Relaxed structures: R-3c Ga2O3(0001) on P3121 Se(10-10)

2 cells of Ga2O3(0001) on 2 of Se(10-10), with [1-210] along [0001]; the film is strained by +0.9% and −0.1% in the plane and −0.2% along its normal. The learned potential PET-MAD placed the film on the substrate, for up to three pairs of terminations. DFT then relaxed up to 6 Å on each side of the interface, with the rest of the substrate held and the rest of the film rigid, and the same atoms of each slab alone.

The interface (32 Ga, 48 O and 36 Se atoms), relaxed in r2SCAN+rVV10:
116
Lattice="0 5.0312 0 -8.6239 0 0 0 0 53.76" pbc="T T F"
Se -6.022 4.926 7.435
Se -1.71 4.926 7.435
Se -7.439 1.598 8.214
Se -3.127 1.598 8.214
Se -6.005 3.26 9.13
Se -1.693 3.26 9.13
Se -8.168 5.018 11.315
Se -3.856 5.018 11.315
Se -5.294 1.677 12.159
Se -0.982 1.677 12.159
Se -8.133 3.354 13.01
Se -3.821 3.354 13.01
Se -5.977 0 15.043
Se -1.665 0 15.043
Se -7.45 1.677 15.894
Se -3.138 1.677 15.894
Se -5.977 3.354 16.744
Se -1.665 3.354 16.744
Se -8.133 0 18.777
Se -3.821 0 18.777
Se -5.294 1.677 19.628
Se -0.982 1.677 19.628
Se -8.133 3.354 20.479
Se -3.821 3.354 20.479
Se -5.977 0 22.511
Se -1.665 0 22.511
Se -3.143 1.68 23.329
Se -7.438 1.686 23.364
Se -5.978 3.362 24.214
Se -1.702 3.358 24.222
Se -8.191 0.03 26.266
Se -3.749 0.047 26.34
Se -1.077 1.666 27.092
Se -5.029 1.789 27.469
Se -8.19 3.334 27.911
Se -3.528 3.522 28.11
Ga -5.022 1.43 30.212
Ga -0.648 3.977 30.259
O -0.618 2.201 30.549
O -6.548 2.314 30.523
O -3.508 2.379 30.498
O -4.925 4.71 30.548
O -2.227 4.802 30.479
O -7.786 4.938 30.548
Ga -2.115 1.444 31.405
Ga -6.422 3.974 31.438
Ga -7.856 1.463 31.778
Ga -3.545 3.974 31.776
O -3.434 0.679 32.738
O -2.125 3.014 32.736
O -6.432 0.502 32.771
O -0.78 0.684 32.752
O -7.747 3.191 32.763
O -5.08 3.207 32.757
Ga -4.986 1.463 33.593
Ga -0.68 3.972 33.592
Ga -2.103 1.449 34.17
Ga -6.417 3.972 34.187
O -6.288 2.225 34.996
O -3.664 2.215 34.993
O -0.678 2.444 34.989
O -7.984 4.734 34.998
O -1.979 4.737 34.988
O -4.984 4.963 34.993
Ga -7.858 1.456 35.806
Ga -3.546 3.971 35.806
Ga -4.977 1.46 36.398
Ga -0.665 3.976 36.398
O -3.542 0.469 37.217
O -6.546 0.698 37.221
O -0.539 0.695 37.219
O -7.854 2.985 37.217
O -4.851 3.21 37.219
O -2.235 3.213 37.221
Ga -2.109 1.46 38.039
Ga -6.42 3.976 38.039
Ga -7.852 1.455 38.631
Ga -3.54 3.971 38.631
O -3.414 2.219 39.449
O -7.726 4.735 39.449
O -0.796 2.22 39.452
O -6.418 2.445 39.451
O -5.108 4.736 39.452
O -2.106 4.961 39.451
Ga -4.984 1.456 40.271
Ga -0.672 3.971 40.271
Ga -2.102 1.46 40.863
Ga -6.414 3.976 40.863
O -0.667 0.469 41.681
O -6.289 0.695 41.684
O -3.672 0.698 41.686
O -4.979 2.985 41.681
O -7.984 3.213 41.686
O -1.977 3.21 41.684
Ga -7.858 1.461 42.51
Ga -3.546 3.977 42.51
Ga -4.974 1.455 43.075
Ga -0.662 3.971 43.075
O -6.522 2.237 43.928
O -0.563 2.229 43.924
O -3.537 2.416 43.932
O -4.875 4.744 43.924
O -2.21 4.752 43.928
O -7.849 4.931 43.932
Ga -2.104 1.461 44.922
Ga -6.416 3.977 44.922
Ga -7.849 1.464 45.279
Ga -3.538 3.979 45.279
O -6.469 0.518 46.159
O -3.419 0.624 46.159
O -0.727 0.725 46.16
O -2.157 3.034 46.159
O -7.731 3.139 46.159
O -5.039 3.241 46.16
Ga -4.975 1.47 46.284
Ga -0.663 3.985 46.284

The strained slab of R-3c Ga2O3(0001) alone (32 Ga and 48 O atoms), relaxed in r2SCAN+rVV10:
80
Lattice="0 5.0312 0 -8.6239 0 0 0 0 30.24" pbc="T T F"
Ga -4.984 1.452 7.219
Ga -0.672 3.967 7.219
O -0.61 2.195 7.301
O -6.54 2.3 7.304
O -3.489 2.405 7.301
O -4.922 4.711 7.3
O -2.229 4.815 7.305
O -7.801 4.921 7.301
Ga -2.111 1.458 8.178
Ga -6.422 3.974 8.178
Ga -7.855 1.461 8.535
Ga -3.544 3.977 8.535
O -6.421 0.508 9.525
O -3.442 0.685 9.527
O -0.771 0.69 9.532
O -2.109 3.023 9.525
O -7.754 3.201 9.527
O -5.083 3.205 9.532
Ga -4.985 1.466 10.393
Ga -0.673 3.982 10.393
Ga -2.101 1.461 10.943
Ga -6.413 3.977 10.943
O -6.286 2.234 11.774
O -3.663 2.223 11.777
O -0.674 2.451 11.776
O -7.975 4.739 11.777
O -1.974 4.75 11.774
O -4.986 4.966 11.776
Ga -7.855 1.462 12.589
Ga -3.543 3.978 12.589
Ga -4.974 1.467 13.181
Ga -0.661 3.982 13.181
O -3.538 0.476 14
O -6.543 0.704 14.004
O -0.536 0.702 14.002
O -7.85 2.992 14
O -4.848 3.217 14.002
O -2.231 3.22 14.004
Ga -2.105 1.467 14.822
Ga -6.417 3.982 14.822
Ga -7.849 1.462 15.414
Ga -3.537 3.977 15.414
O -3.411 2.226 16.232
O -0.793 2.227 16.234
O -6.415 2.452 16.234
O -7.723 4.741 16.232
O -5.105 4.743 16.234
O -2.103 4.968 16.234
Ga -4.98 1.462 17.054
Ga -0.668 3.978 17.054
Ga -2.099 1.467 17.646
Ga -6.411 3.982 17.646
O -0.664 0.476 18.464
O -6.285 0.702 18.467
O -3.669 0.704 18.469
O -4.976 2.992 18.464
O -7.98 3.22 18.469
O -1.973 3.217 18.467
Ga -7.854 1.468 19.293
Ga -3.542 3.983 19.293
Ga -4.971 1.462 19.858
Ga -0.659 3.977 19.858
O -6.518 2.243 20.711
O -0.56 2.235 20.707
O -3.534 2.422 20.715
O -4.872 4.751 20.707
O -2.206 4.759 20.711
O -7.846 4.938 20.715
Ga -2.1 1.468 21.705
Ga -6.412 3.983 21.705
Ga -7.846 1.471 22.062
Ga -3.534 3.986 22.062
O -6.466 0.525 22.942
O -3.416 0.63 22.942
O -0.723 0.732 22.943
O -2.154 3.04 22.942
O -7.728 3.146 22.942
O -5.035 3.248 22.943
Ga -4.971 1.476 23.067
Ga -0.66 3.992 23.067
